Relaxed structures from a DFT study of interstitial H in amorphous Ga-Zn oxide (Ga:Zn = 2:1)

They can include metastable forms and reference structures, such as a clean host or a free molecule. Learned potentials proposed many of the starting structures, and made any amorphous part.

A periodic cell (Ga48HO96Zn24, charge -1), relaxed in HSE06:
169
Lattice="12.9038 0 0 0 12.9038 0 0 0 12.9038" pbc="T T T"
O 10.891 2.713 0.125
O 6.667 6.253 0.053
O 9.05 0.235 0.195
Ga 5.607 2.672 0.185
Zn 2.498 4.627 0.224
O 9.366 5.129 0.326
Ga 12.256 10.956 0.329
O 5.839 0.698 0.395
Ga 9.13 3.293 0.354
Ga 4.785 9.276 0.492
O 4.398 11.039 0.484
O 0.75 3.721 0.628
O 3.778 3.046 0.785
O 1.812 0.792 1.126
O 9.105 10.378 1.111
O 11.562 12.562 1.117
O 11.868 6.234 1.252
O 6.403 8.915 1.332
O 11.701 9.494 1.311
Ga 9.764 12.028 1.49
Ga 1.873 7.728 1.558
O 3.643 8.372 1.644
Ga 5.263 12.216 1.571
O 2.038 5.912 1.75
Ga 6.958 7.126 1.687
O 8.758 7.32 1.747
Ga 10.125 6.136 1.871
O 5.998 3.157 1.975
Zn 12.891 0.838 2.074
O 8.966 2.632 2.083
Zn 0.267 4.941 2.064
Ga 7.679 9.982 2.085
O 6.838 11.665 2.372
Ga 4.207 3.257 2.568
Ga 2.599 0.496 2.769
Zn 10.631 3.059 2.849
O 1.004 8.583 2.938
O 4.043 12.275 2.945
Ga 12.135 9.127 3.02
Ga 7.47 2.965 3.063
O 5.87 6.871 3.106
O 12.234 2.294 3.168
O 10.261 4.931 3.238
Ga 4.48 8.037 3.308
O 9.411 12.268 3.273
O 1.015 12.789 3.435
O 3.532 1.899 3.587
H 1.783 3.302 3.62
O 4.104 4.667 3.641
O 10.916 7.834 3.627
Zn 2.37 5.512 3.804
O 8.04 9.387 3.809
Ga 7.686 12.588 3.793
O 7.153 1.403 4.016
O 7.58 4.512 3.995
O 0.397 5.073 3.988
O 5.039 9.642 4.04
O 11.98 10.641 4.109
O 3.078 7.369 4.291
Zn 5.795 5.275 4.356
Ga 0.415 3.098 4.484
Ga 9.415 8.304 4.594
Zn 3.788 11.126 4.56
Zn 12.127 6.46 4.711
Ga 9.254 5.152 4.825
Ga 1.757 8.719 4.844
O 1.906 10.605 4.837
Zn 10.275 11.218 4.756
Ga 0.436 11.74 4.802
O 8.475 6.829 5.041
Ga 6.614 9.885 4.952
O 7.147 11.617 5.278
Ga 3.073 2.288 5.408
O 1.384 1.67 5.506
O 0.41 7.711 5.483
Zn 6.192 1.758 5.64
O 10.841 5.653 5.864
O 9.853 9.516 5.941
O 4.368 1.225 6.069
O 12.316 3.051 6.103
O 9.257 3.686 6.127
O 5.253 6.122 6.111
O 9.588 12.39 6.097
O 6.254 3.557 6.227
O 3.047 3.93 6.229
Zn 7.027 6.896 6.301
O 12.512 12.603 6.254
Zn 3.654 7.108 6.358
O 6.621 8.793 6.409
O 2.825 8.821 6.484
O 4.438 11.304 6.464
Ga 11 4.099 6.825
Ga 0.249 1.421 6.964
Ga 7.974 12.254 7.018
Zn 4.819 4.414 7.106
O 6.706 0.658 7.194
Ga 7.756 3.889 7.161
Ga 4.957 12.891 7.28
Zn 0.653 7.375 7.386
Ga 10.842 12.684 7.395
O 2.298 6.382 7.496
Ga 10.749 9.47 7.519
Ga 3.335 10.209 7.483
O 7.634 5.677 7.7
O 12.457 8.953 7.735
Ga 2.305 4.628 7.798
O 11.483 1.386 8.011
Ga 6.354 9.36 8.097
O 7.089 11.033 8.197
O 2.072 11.144 8.377
O 11.2 11.142 8.375
O 9.046 0.038 8.522
O 1.347 1.201 8.463
O 0.818 4.065 8.611
Zn 0.34 10.489 8.577
O 10.891 4.281 8.676
O 4.603 9.36 8.683
O 7.809 3.09 8.782
O 3.835 4.13 8.794
O 4.423 0.058 8.982
O 12.612 6.675 9.038
O 10.163 8.57 9.071
O 7.28 8.188 9.225
Ga 7.195 6.278 9.345
Zn 2.494 12.793 9.291
Ga 8.292 1.446 9.374
Ga 12.416 4.95 9.547
Ga 11.306 1.694 9.8
Zn 1.391 2.563 9.765
Zn 9.277 4.076 9.766
Ga 11.851 8.126 9.827
Ga 7.214 11.535 10.012
O 5.643 5.875 10.124
Ga 8.733 8.855 10.214
O 0.23 9.4 10.237
Zn 10.566 11.443 10.29
O 9.632 2.239 10.433
O 8.745 10.665 10.424
O 8.526 5.678 10.488
Ga 4.544 9.68 10.508
O 7.179 0.448 10.592
Zn 4.791 0.943 10.6
O 12.501 2.801 10.626
Ga 4.026 4.064 10.615
O 11.481 0.176 10.774
O 5.831 10.853 10.902
O 2.416 3.243 11.206
O 2.917 10.067 11.161
O 2.988 0.36 11.28
O 5.18 2.719 11.267
O 12.4 5.245 11.439
O 11.263 7.79 11.576
Ga 1.306 9.378 11.665
Ga 5.232 6.522 11.757
O 4.868 8.325 11.816
O 3.833 5.384 11.947
O 8.642 8.141 11.889
O 11.038 10.652 11.95
Ga 8.428 6.351 12.197
Ga 12.364 3.59 12.279
Ga 7.502 0.809 12.413
Zn 10.827 0.813 12.419
Zn 2.782 11.718 12.385
O 7.554 2.668 12.547
Ga 12.419 6.794 12.492
Zn 2.481 1.837 12.57
O 1.125 7.813 12.722
Zn 10.161 9.133 12.805
O 1.105 10.796 12.863

A periodic cell (Ga48HO96Zn24, charge -1), relaxed in r2SCAN:
169
Lattice="12.9038 0 0 0 12.9038 0 0 0 12.9038" pbc="T T T"
Zn 10.084 9.002 0
Zn 2.496 4.663 0.101
O 9.015 0.234 0.208
Ga 5.555 2.662 0.185
O 10.885 2.74 0.214
O 9.464 5.143 0.153
Ga 9.066 3.351 0.3
Ga 12.187 10.87 0.284
O 5.8 0.679 0.378
Ga 4.841 9.204 0.505
O 0.811 3.582 0.626
O 4.354 10.973 0.553
O 3.732 3.087 0.746
O 1.8 0.682 1.091
O 9.071 10.368 1.07
O 11.518 12.484 1.1
O 11.969 6.091 1.31
O 6.417 8.735 1.345
O 11.676 9.429 1.328
O 8.929 7.413 1.491
Ga 9.701 12.005 1.505
O 2.051 5.851 1.628
Ga 1.92 7.663 1.572
Ga 5.25 12.194 1.574
Ga 7.086 6.756 1.741
O 3.669 8.321 1.662
Ga 10.153 6.08 1.764
O 8.914 2.659 2.025
O 5.901 3.104 2.006
H 7.512 5.251 1.984
Ga 7.664 9.847 2.033
Zn 12.874 0.691 2.051
Zn 0.441 4.824 2.101
O 6.832 11.594 2.338
Ga 4.115 3.405 2.529
Zn 10.674 3.045 2.602
Ga 2.563 0.568 2.775
Ga 7.433 2.999 3.026
O 1.008 8.469 2.988
Ga 12.16 9.094 3.022
O 4.09 12.471 3
O 12.246 2.236 3.093
O 10.253 4.888 3.171
O 5.996 6.94 3.273
Ga 4.567 8.045 3.307
O 9.404 12.284 3.285
O 3.064 2.222 3.497
O 1.016 12.798 3.499
O 4.093 4.722 3.727
O 11.041 7.779 3.747
Ga 7.646 12.578 3.741
O 8.116 9.369 3.788
O 7.112 1.396 3.956
O 0.618 4.682 4.032
O 5.054 9.722 3.974
O 11.963 10.613 4.107
O 7.54 4.366 4.211
Zn 5.806 5.31 4.407
O 3.217 7.407 4.379
Zn 2.434 5.527 4.481
Zn 3.772 11.152 4.502
Ga 0.123 2.97 4.596
Ga 9.469 8.265 4.604
Zn 12.202 6.342 4.72
Zn 10.233 11.177 4.747
Ga 9.261 5.06 4.795
O 1.903 10.52 4.769
Ga 0.436 11.668 4.82
Ga 1.807 8.62 4.858
Ga 6.649 9.883 4.878
O 8.531 6.772 4.998
O 7.146 11.618 5.246
Ga 3.023 2.475 5.398
O 1.321 1.851 5.499
O 0.828 7.147 5.465
Zn 6.18 1.847 5.558
O 10.899 5.51 5.792
O 4.301 1.337 5.933
O 9.825 9.486 5.962
O 2.9 4.186 6.143
O 9.594 12.357 6.103
O 12.079 2.858 6.171
O 9.217 3.643 6.187
O 5.249 6.175 6.221
Zn 7.067 6.913 6.234
O 6.139 3.566 6.343
O 6.574 8.795 6.34
O 12.545 12.578 6.266
O 4.34 11.405 6.411
Zn 3.744 7.254 6.576
O 2.721 8.851 6.589
Ga 10.91 4.048 6.91
Ga 0.233 1.363 7.007
Ga 7.93 12.302 6.966
O 6.647 0.708 7.094
Ga 4.876 0.103 7.203
Ga 7.702 3.899 7.178
Zn 4.828 4.557 7.248
O 12.606 9.07 7.269
Ga 10.808 12.64 7.436
Zn 0.76 7.442 7.456
Ga 10.844 9.429 7.476
Ga 3.304 10.301 7.484
O 7.708 5.712 7.635
O 2.432 6.503 7.811
Ga 2.279 4.726 7.859
Ga 6.336 9.403 8.025
O 11.528 1.272 8.128
O 7.038 11.089 8.144
O 1.444 1.256 8.403
O 11.22 11.095 8.399
O 2.028 11.207 8.39
O 9 0.094 8.482
Zn 0.341 10.427 8.501
O 0.759 4.097 8.572
O 10.873 4.274 8.745
O 4.593 9.433 8.652
O 7.78 3.135 8.828
O 3.776 4.016 8.765
O 4.39 0.125 8.926
O 12.523 6.743 8.993
O 7.329 8.258 9.11
O 10.251 8.584 9.062
Ga 7.235 6.349 9.265
Ga 8.272 1.484 9.39
Zn 2.479 12.809 9.355
Ga 12.401 5.014 9.542
Zn 1.364 2.58 9.736
Zn 9.244 4.098 9.827
Ga 11.278 1.637 9.887
O 5.606 5.995 9.905
Ga 11.776 8.061 10.022
Ga 7.17 11.583 9.961
Ga 8.748 8.937 10.123
O 0.244 9.287 10.144
O 8.725 10.742 10.348
Zn 10.575 11.397 10.319
O 8.547 5.754 10.424
O 9.612 2.249 10.491
Ga 4.512 9.757 10.495
O 7.142 0.485 10.579
Zn 4.809 0.872 10.614
Ga 4.002 4 10.593
O 12.518 2.708 10.68
O 11.422 0.121 10.883
O 5.762 10.986 10.889
O 2.864 10.163 11.095
O 2.371 3.257 11.194
O 2.978 0.362 11.3
O 5.151 2.679 11.253
O 12.537 5.21 11.436
Ga 5.251 6.565 11.595
Ga 1.301 9.386 11.618
O 11.221 7.617 11.709
O 3.867 5.392 11.831
O 8.623 8.227 11.772
O 4.816 8.369 11.753
O 11.056 10.413 11.866
Ga 8.444 6.445 12.148
Ga 12.392 3.555 12.302
Ga 7.469 0.81 12.414
Zn 2.745 11.735 12.448
Zn 10.79 0.852 12.496
O 7.497 2.678 12.528
Zn 2.401 1.857 12.582
Ga 12.513 6.721 12.573
O 1.146 7.838 12.724
O 6.666 6.321 12.767
O 1.049 10.787 12.829

A periodic cell (Ga48HO96Zn24, charge -1), relaxed in HSE06:
169
Lattice="12.9038 0 0 0 12.9038 0 0 0 12.9038" pbc="T T T"
Zn 2.504 4.657 0.109
O 9.45 5.13 0.148
O 9.01 0.226 0.218
Ga 5.559 2.649 0.185
O 10.879 2.739 0.201
Ga 9.064 3.341 0.303
Ga 12.192 10.878 0.287
O 5.805 0.669 0.381
Ga 4.844 9.201 0.506
O 4.367 10.969 0.545
O 0.799 3.605 0.614
O 3.741 3.077 0.749
O 1.779 0.71 1.113
O 9.066 10.367 1.086
O 11.517 12.486 1.105
O 11.952 6.088 1.299
O 6.417 8.745 1.345
O 11.678 9.454 1.34
O 8.92 7.391 1.48
Ga 9.704 12 1.507
O 2.053 5.862 1.63
Ga 1.918 7.67 1.573
Ga 5.248 12.188 1.574
Ga 10.137 6.058 1.748
Ga 7.083 6.752 1.732
O 3.663 8.334 1.662
O 8.91 2.658 2.027
O 5.905 3.085 2.003
H 7.501 5.238 1.972
Ga 7.658 9.851 2.042
Zn 12.868 0.7 2.071
Zn 0.441 4.84 2.093
O 6.824 11.592 2.347
Ga 4.126 3.377 2.528
Zn 10.657 3.043 2.626
Ga 2.558 0.563 2.778
Ga 7.432 2.992 3.028
O 1.003 8.472 2.983
Ga 12.162 9.105 3.026
O 4.076 12.457 2.985
O 12.234 2.246 3.113
O 10.237 4.89 3.167
O 5.982 6.94 3.246
Ga 4.56 8.046 3.303
O 9.396 12.279 3.283
O 3.083 2.203 3.505
O 1.017 12.805 3.514
O 4.1 4.7 3.712
Ga 7.645 12.574 3.745
O 11.039 7.802 3.756
O 8.11 9.361 3.79
O 7.115 1.391 3.956
O 0.627 4.684 4.027
O 5.055 9.708 3.989
O 11.965 10.621 4.111
O 7.538 4.362 4.205
Zn 5.807 5.319 4.381
Zn 2.449 5.512 4.442
O 3.207 7.398 4.364
Zn 3.769 11.141 4.504
Ga 0.12 2.984 4.604
Ga 9.468 8.268 4.611
Zn 12.195 6.368 4.723
Ga 9.254 5.067 4.792
O 1.896 10.518 4.766
Zn 10.234 11.185 4.751
Ga 0.436 11.669 4.823
Ga 1.809 8.622 4.857
Ga 6.652 9.876 4.883
O 8.533 6.776 5.007
O 7.157 11.606 5.245
Ga 3.022 2.473 5.401
O 1.317 1.872 5.506
O 0.808 7.183 5.47
Zn 6.186 1.839 5.564
O 10.9 5.506 5.777
O 4.301 1.346 5.94
O 9.836 9.485 5.965
O 2.912 4.181 6.149
O 9.594 12.358 6.112
O 12.081 2.869 6.178
O 9.216 3.661 6.187
O 5.257 6.17 6.197
Zn 7.07 6.915 6.252
O 6.583 8.8 6.35
O 12.548 12.583 6.267
O 6.156 3.55 6.356
O 4.331 11.415 6.415
Zn 3.746 7.247 6.565
O 2.754 8.862 6.564
Ga 10.907 4.058 6.903
Ga 0.226 1.364 7.004
Ga 7.933 12.297 6.971
O 6.644 0.688 7.085
Ga 4.873 0.108 7.2
Ga 7.707 3.902 7.185
Zn 4.824 4.543 7.218
O 12.604 9.08 7.289
Ga 10.804 12.646 7.442
Zn 0.753 7.444 7.455
Ga 10.847 9.44 7.481
Ga 3.313 10.297 7.484
O 7.699 5.709 7.65
O 2.432 6.51 7.796
Ga 2.291 4.737 7.862
Ga 6.346 9.405 8.032
O 11.523 1.274 8.128
O 7.051 11.085 8.151
O 1.424 1.261 8.406
O 11.218 11.104 8.398
O 2.042 11.191 8.401
O 8.998 0.098 8.48
Zn 0.346 10.429 8.516
O 0.772 4.122 8.583
O 4.604 9.432 8.649
O 10.878 4.295 8.733
O 7.796 3.124 8.823
O 3.783 4.039 8.769
O 4.383 0.157 8.916
O 12.521 6.751 8.995
O 7.341 8.26 9.109
O 10.255 8.595 9.063
Ga 7.239 6.354 9.275
Zn 2.479 12.818 9.332
Ga 8.281 1.481 9.4
Ga 12.4 5.026 9.537
Zn 1.349 2.597 9.732
Zn 9.25 4.101 9.813
Ga 11.281 1.635 9.887
O 5.611 6.019 9.91
Ga 11.777 8.067 10.018
Ga 7.175 11.578 9.964
Ga 8.754 8.936 10.124
O 0.241 9.288 10.153
Zn 10.575 11.398 10.322
O 8.54 5.747 10.432
O 8.724 10.736 10.353
O 9.619 2.252 10.483
Ga 4.517 9.736 10.492
O 7.159 0.474 10.586
Zn 4.796 0.872 10.615
Ga 3.997 3.991 10.595
O 12.51 2.709 10.68
O 11.415 0.127 10.883
O 5.759 10.974 10.867
O 2.871 10.122 11.101
O 2.379 3.24 11.192
O 2.977 0.347 11.302
O 5.152 2.677 11.257
O 12.52 5.213 11.429
Ga 5.247 6.561 11.597
Ga 1.297 9.373 11.621
O 11.236 7.63 11.705
O 3.871 5.383 11.827
O 8.64 8.216 11.765
O 4.824 8.363 11.759
O 11.057 10.428 11.877
Ga 8.439 6.442 12.151
Ga 12.382 3.561 12.295
Ga 7.47 0.801 12.418
Zn 2.76 11.701 12.42
Zn 10.782 0.845 12.5
O 7.499 2.663 12.535
Zn 2.406 1.841 12.582
Ga 12.506 6.719 12.57
O 1.138 7.833 12.729
O 6.665 6.33 12.764
O 1.047 10.784 12.814
Zn 10.085 9.017 12.9

A periodic cell (Ga48HO96Zn24, charge -1), relaxed in r2SCAN:
169
Lattice="12.9038 0 0 0 12.9038 0 0 0 12.9038" pbc="T T T"
O 6.647 6.229 0.015
Ga 5.649 2.589 0.076
O 9.107 0.177 0.18
O 10.996 2.725 0.236
Ga 9.158 3.235 0.238
Zn 2.683 4.347 0.157
O 9.366 5.077 0.226
Ga 12.249 10.878 0.271
O 5.899 0.615 0.356
Ga 4.677 9.165 0.537
O 4.319 10.951 0.541
O 3.854 2.629 0.68
O 0.87 3.94 0.703
O 1.652 0.653 0.976
O 9.029 10.308 1.079
O 11.536 12.451 1.105
O 11.834 6.177 1.264
O 6.303 8.785 1.415
O 11.655 9.491 1.351
Ga 9.738 11.937 1.487
Ga 5.214 12.204 1.534
Ga 6.887 6.983 1.725
O 8.703 7.197 1.706
Ga 1.711 7.548 1.724
O 3.564 8.209 1.681
O 6.024 3.353 1.758
Ga 10.093 6.005 1.795
O 8.968 2.655 1.994
O 3.374 4.942 2.036
H 4.018 5.663 2.046
Zn 12.817 0.711 2.056
Zn 0.728 5.347 2.082
Ga 7.598 9.911 2.064
O 6.765 11.597 2.355
Ga 4.199 3.302 2.464
Ga 2.488 0.611 2.64
Zn 10.697 3.076 2.641
Ga 7.426 3.006 2.909
O 4.033 12.522 2.93
O 12.23 2.213 3.125
O 5.7 6.623 3.079
O 1.008 8.747 3.084
Ga 12.124 9.211 3.071
O 10.327 4.908 3.248
O 9.359 12.245 3.249
O 2.791 2.311 3.262
Ga 4.47 8 3.335
O 1.004 12.797 3.449
Ga 7.618 12.62 3.717
O 7.046 1.429 3.829
O 10.991 7.876 3.758
O 7.997 9.317 3.784
O 7.626 4.471 3.975
O 0.546 4.79 3.984
O 4.994 9.664 3.991
O 4.752 3.541 4.234
O 11.931 10.714 4.162
O 3.142 7.371 4.426
Ga 0.198 3.025 4.521
Zn 5.836 5.12 4.529
Zn 3.743 11.23 4.459
Ga 9.407 8.307 4.617
Zn 12.088 6.384 4.65
Ga 9.255 5.09 4.811
Zn 10.197 11.246 4.771
Ga 0.434 11.763 4.833
Zn 2.045 5.74 4.886
Ga 1.767 8.726 4.89
Ga 6.584 9.923 4.908
O 1.909 10.638 4.914
O 8.491 6.796 5.011
Ga 3.172 2.653 5.137
O 7.181 11.63 5.22
Zn 6.037 2.027 5.386
O 1.432 2.021 5.484
O 0.743 7.207 5.462
O 4.234 1.356 5.862
O 10.859 5.605 5.852
O 9.764 9.549 5.963
O 12.14 2.958 6.129
O 2.866 4.347 6.091
O 9.62 12.476 6.094
O 9.227 3.677 6.186
O 5.256 6.198 6.176
Zn 7.072 6.923 6.29
O 4.424 11.397 6.348
O 12.575 12.708 6.265
O 6.254 3.652 6.387
O 6.57 8.807 6.354
Zn 3.765 7.289 6.588
O 2.725 8.872 6.583
O 6.663 0.799 6.926
Ga 10.938 4.09 6.892
Ga 7.95 12.409 6.941
Ga 0.312 1.493 6.957
Ga 4.918 0.159 7.077
Zn 4.842 4.562 7.213
O 12.569 9.125 7.247
Ga 7.778 3.912 7.271
Ga 3.346 10.341 7.433
Ga 10.861 12.752 7.416
Zn 0.723 7.504 7.467
Ga 10.807 9.504 7.466
O 7.729 5.745 7.697
O 2.398 6.551 7.782
Ga 2.28 4.767 7.857
Ga 6.376 9.447 8.03
O 11.574 1.384 8.127
O 7.103 11.127 8.111
O 1.473 1.309 8.388
O 2.066 11.218 8.357
O 11.226 11.169 8.359
O 9.026 0.154 8.479
Zn 0.354 10.486 8.454
O 0.783 4.141 8.625
O 4.62 9.427 8.615
O 3.789 4.069 8.735
O 10.892 4.301 8.74
O 4.464 0.127 8.815
O 7.836 3.159 8.914
O 12.512 6.797 8.982
O 10.222 8.645 9.062
O 7.313 8.281 9.167
Zn 2.55 12.852 9.236
Ga 7.238 6.37 9.317
Ga 8.357 1.512 9.466
Ga 12.395 5.075 9.535
Zn 1.391 2.6 9.745
Ga 11.375 1.676 9.908
Zn 9.307 4.135 9.877
Ga 7.205 11.57 9.93
O 5.636 5.965 9.999
Ga 11.767 8.129 9.99
O 0.233 9.349 10.098
Ga 8.743 8.923 10.194
Zn 10.591 11.418 10.285
O 8.744 10.732 10.391
Zn 4.908 0.859 10.497
O 9.708 2.29 10.54
O 8.545 5.767 10.483
Ga 4.563 9.679 10.474
O 7.187 0.453 10.564
Ga 4.068 3.964 10.556
O 11.461 0.123 10.848
O 12.631 2.655 10.8
O 5.803 10.924 10.841
O 5.267 2.662 11.132
O 2.91 10.031 11.079
O 3.102 0.253 11.191
O 2.468 3.171 11.194
O 12.427 5.227 11.413
Ga 1.304 9.319 11.575
Ga 5.242 6.504 11.684
O 11.184 7.678 11.664
O 4.865 8.315 11.798
O 3.921 5.276 11.895
O 8.587 8.199 11.866
O 11.069 10.475 11.869
Ga 8.418 6.401 12.213
Zn 2.772 11.648 12.33
Ga 7.549 0.709 12.402
O 7.604 2.572 12.436
Ga 12.49 3.615 12.365
Zn 10.901 0.827 12.5
Zn 2.517 1.642 12.468
Ga 12.458 6.751 12.546
O 1.103 7.813 12.678
Zn 10.127 9.067 12.849
O 1.084 10.754 12.758

A periodic cell (Ga48HO96Zn24, charge -1), relaxed in HSE06:
169
Lattice="12.9038 0 0 0 12.9038 0 0 0 12.9038" pbc="T T T"
O 6.644 6.24 0.004
Ga 5.644 2.573 0.082
O 9.098 0.173 0.189
O 10.983 2.729 0.222
Ga 9.15 3.233 0.247
Zn 2.69 4.342 0.151
O 9.349 5.071 0.221
Ga 12.254 10.886 0.274
O 5.902 0.604 0.358
Ga 4.682 9.162 0.538
O 4.333 10.945 0.533
O 3.853 2.622 0.681
O 0.861 3.952 0.678
O 1.639 0.666 0.995
O 9.028 10.312 1.089
O 11.534 12.456 1.107
O 11.818 6.172 1.253
O 6.309 8.792 1.412
O 11.659 9.515 1.364
Ga 9.741 11.936 1.488
Ga 5.214 12.196 1.534
Ga 6.884 6.992 1.71
O 8.697 7.184 1.7
Ga 1.712 7.547 1.731
O 3.563 8.223 1.685
O 6.018 3.329 1.764
Ga 10.08 5.991 1.779
O 8.959 2.656 1.998
O 3.389 4.935 2.022
H 4.035 5.648 2.045
Zn 12.813 0.713 2.076
Zn 0.708 5.333 2.079
Ga 7.599 9.915 2.07
O 6.761 11.595 2.361
Ga 4.195 3.295 2.464
Ga 2.486 0.604 2.643
Zn 10.678 3.071 2.664
Ga 7.419 3.001 2.914
O 4.023 12.504 2.917
O 12.218 2.22 3.141
O 5.692 6.626 3.053
O 1.003 8.741 3.094
Ga 12.129 9.223 3.077
O 10.303 4.907 3.236
O 9.352 12.243 3.245
O 2.808 2.293 3.27
Ga 4.467 7.998 3.332
O 1.006 12.805 3.466
Ga 7.617 12.617 3.72
O 7.051 1.425 3.833
O 10.998 7.895 3.771
O 8.003 9.316 3.784
O 7.62 4.464 3.978
O 0.542 4.789 3.989
O 5.004 9.651 4
O 4.74 3.552 4.233
O 11.933 10.723 4.166
O 3.142 7.371 4.422
Ga 0.187 3.033 4.533
Zn 5.829 5.127 4.508
Zn 3.743 11.216 4.46
Ga 9.411 8.308 4.623
Zn 12.09 6.409 4.664
Ga 9.248 5.096 4.804
Zn 10.196 11.253 4.772
Ga 0.436 11.762 4.837
Zn 2.04 5.74 4.885
Ga 1.774 8.722 4.892
Ga 6.594 9.915 4.908
O 1.904 10.631 4.908
O 8.495 6.8 5.014
Ga 3.171 2.657 5.14
O 7.192 11.619 5.217
Zn 6.035 2.025 5.388
O 1.428 2.046 5.492
O 0.752 7.211 5.474
O 10.859 5.598 5.835
O 4.232 1.366 5.866
O 9.779 9.544 5.966
O 12.135 2.958 6.138
O 2.869 4.353 6.103
O 9.62 12.476 6.102
O 9.223 3.692 6.183
O 5.265 6.2 6.16
Zn 7.079 6.928 6.299
O 12.58 12.712 6.266
O 6.255 3.639 6.396
O 6.58 8.815 6.362
O 4.413 11.409 6.352
Zn 3.773 7.29 6.589
O 2.747 8.882 6.57
O 6.657 0.782 6.912
Ga 10.932 4.095 6.884
Ga 7.951 12.408 6.944
Ga 0.308 1.493 6.957
Ga 4.912 0.165 7.074
Zn 4.835 4.556 7.189
Ga 7.775 3.914 7.267
O 12.573 9.128 7.258
Ga 3.354 10.341 7.437
Ga 10.861 12.752 7.417
Zn 0.73 7.507 7.476
Ga 10.815 9.509 7.47
O 7.725 5.741 7.701
O 2.41 6.561 7.787
Ga 2.293 4.782 7.871
Ga 6.386 9.452 8.036
O 11.57 1.379 8.129
O 7.11 11.128 8.116
O 1.454 1.316 8.395
O 2.076 11.21 8.364
O 11.227 11.172 8.356
O 9.019 0.157 8.475
Zn 0.36 10.483 8.466
O 0.796 4.169 8.638
O 4.632 9.427 8.615
O 3.798 4.086 8.741
O 10.896 4.319 8.726
O 4.454 0.158 8.806
O 7.847 3.149 8.899
O 12.51 6.803 8.984
O 10.232 8.654 9.066
O 7.333 8.285 9.159
Zn 2.547 12.86 9.218
Ga 7.248 6.378 9.316
Ga 8.358 1.509 9.467
Ga 12.392 5.085 9.531
Zn 1.374 2.619 9.745
Ga 11.37 1.672 9.906
Zn 9.309 4.133 9.856
Ga 7.213 11.568 9.932
O 5.645 6.002 9.99
Ga 11.771 8.133 9.99
O 0.236 9.346 10.104
Ga 8.752 8.923 10.194
Zn 10.594 11.417 10.287
O 8.746 10.727 10.392
Zn 4.896 0.849 10.502
O 9.707 2.29 10.527
O 8.541 5.76 10.481
Ga 4.568 9.664 10.472
O 7.2 0.445 10.569
Ga 4.063 3.945 10.558
O 11.451 0.129 10.849
O 12.617 2.657 10.797
O 5.804 10.914 10.82
O 5.265 2.652 11.14
O 2.915 9.999 11.082
O 3.096 0.241 11.192
O 2.473 3.154 11.194
O 12.41 5.229 11.405
Ga 1.303 9.307 11.578
Ga 5.239 6.503 11.674
O 11.202 7.69 11.664
O 4.869 8.312 11.804
O 3.927 5.269 11.877
O 8.606 8.188 11.857
O 11.074 10.485 11.877
Ga 8.411 6.396 12.205
Zn 2.784 11.62 12.31
Ga 7.548 0.708 12.404
O 7.602 2.565 12.447
Ga 12.474 3.62 12.356
Zn 10.888 0.824 12.502
Zn 2.516 1.626 12.474
Ga 12.458 6.747 12.544
O 1.102 7.805 12.675
O 1.081 10.75 12.744
Zn 10.132 9.077 12.85
